Relaxed point defects in ScI2Cl (C2/m)

Each is one defect in a periodic cell, named by the atoms that it adds and removes. Nearby atoms may have rearranged, and its site needn't be the most stable one. Unless it was free, the lattice is the bulk crystal's, which may come from another functional.

Mg in place of one Sc atom (Cl24I48MgSc23, charge -1), relaxed in r2SCAN+rVV10:
96
Lattice="-12.9489 5.8529 6.7804 -6.1871 5.8529 -13.6156 -9.3839 -11.7059 6.7865" pbc="T T T"
I -8.519 3.852 -11.922
I -9.676 2.002 -8.511
I -13.241 3.847 -8.512
I -6.112 3.853 -8.499
I -13.239 7.859 -8.507
Cl -12.933 0.014 -8.248
Cl -9.367 5.855 -8.219
Mg -15.569 -4.021 -6.831
Sc -12.097 -1.899 -6.831
Sc -12.015 1.838 -6.826
Sc -4.882 1.867 -6.812
Sc -15.574 3.994 -6.835
Sc -8.454 3.989 -6.821
Sc -15.601 7.727 -6.835
Cl -14.634 -5.864 -5.426
Cl -18.21 0.014 -5.412
Cl -11.092 -0.009 -5.445
Cl -14.656 5.858 -5.438
I -17.899 3.855 -5.152
I -17.912 7.869 -5.169
I -17.929 -3.861 -5.137
I -14.343 -1.979 -5.14
I -14.343 2.01 -5.143
I -7.209 2.012 -5.13
I -10.777 3.848 -5.139
I -8.364 -3.85 -1.7
I -15.496 -3.85 -1.715
I -19.059 -2.003 -1.718
I -11.932 -2.01 -1.705
I -4.79 -2.006 -1.692
I -19.063 2.007 -1.711
I -11.932 2.005 -1.714
I -4.799 2.011 -1.706
I -15.495 3.849 -1.707
I -8.367 3.847 -1.711
I -22.629 3.864 -1.706
I -15.499 7.856 -1.712
Cl -11.611 -5.857 -1.421
Cl -22.312 0.001 -1.445
Cl -15.178 0 -1.424
Cl -8.045 0.002 -1.406
Cl -18.751 5.857 -1.434
Cl -11.607 5.854 -1.422
Sc -17.83 -3.987 -0.035
Sc -10.693 -3.993 -0.02
Sc -21.398 -1.857 -0.041
Sc -14.263 -1.868 -0.027
Sc -7.117 -1.86 -0.011
Sc -21.427 1.878 -0.038
Sc -14.256 1.863 -0.024
Sc -7.095 1.878 -0.011
Sc -17.839 3.989 -0.031
Sc -10.685 3.987 -0.021
Cl -16.913 -5.854 1.371
Cl -9.773 -5.856 1.383
Cl -20.476 0.007 1.358
Cl -13.342 -0.002 1.379
Cl -6.207 -0.002 1.394
Cl -16.913 5.855 1.368
I -23.725 -2.004 1.642
I -13.025 -7.856 1.662
I -13.027 -3.852 1.664
I -5.894 -3.853 1.67
I -20.155 -3.844 1.652
I -16.587 -2.011 1.663
I -9.462 -2.011 1.667
I -23.727 2.007 1.652
I -16.587 2.006 1.654
I -9.462 2 1.655
I -20.156 3.848 1.657
I -13.025 3.849 1.662
I -10.614 -7.835 5.095
I -10.616 -3.853 5.098
I -17.742 -3.848 5.087
I -21.31 -2.011 5.081
I -14.182 -2.01 5.096
I -14.17 2.008 5.114
I -10.62 3.853 5.086
Cl -13.865 -5.861 5.402
Cl -17.426 0 5.379
Cl -10.305 -0.002 5.371
Cl -13.886 5.838 5.372
Sc -12.861 -7.751 6.786
Sc -20.069 -3.99 6.773
Sc -12.946 -4.014 6.786
Sc -23.64 -1.868 6.765
Sc -16.505 -1.86 6.778
Sc -16.481 1.871 6.778
Sc -12.949 4.089 6.779
Cl -19.153 -5.855 8.167
Cl -15.591 -0.006 8.188
I -15.278 -7.842 8.442
I -22.403 -3.848 8.451
I -15.281 -3.842 8.471
I -18.843 -2.005 8.456
I -19.969 -3.864 11.872
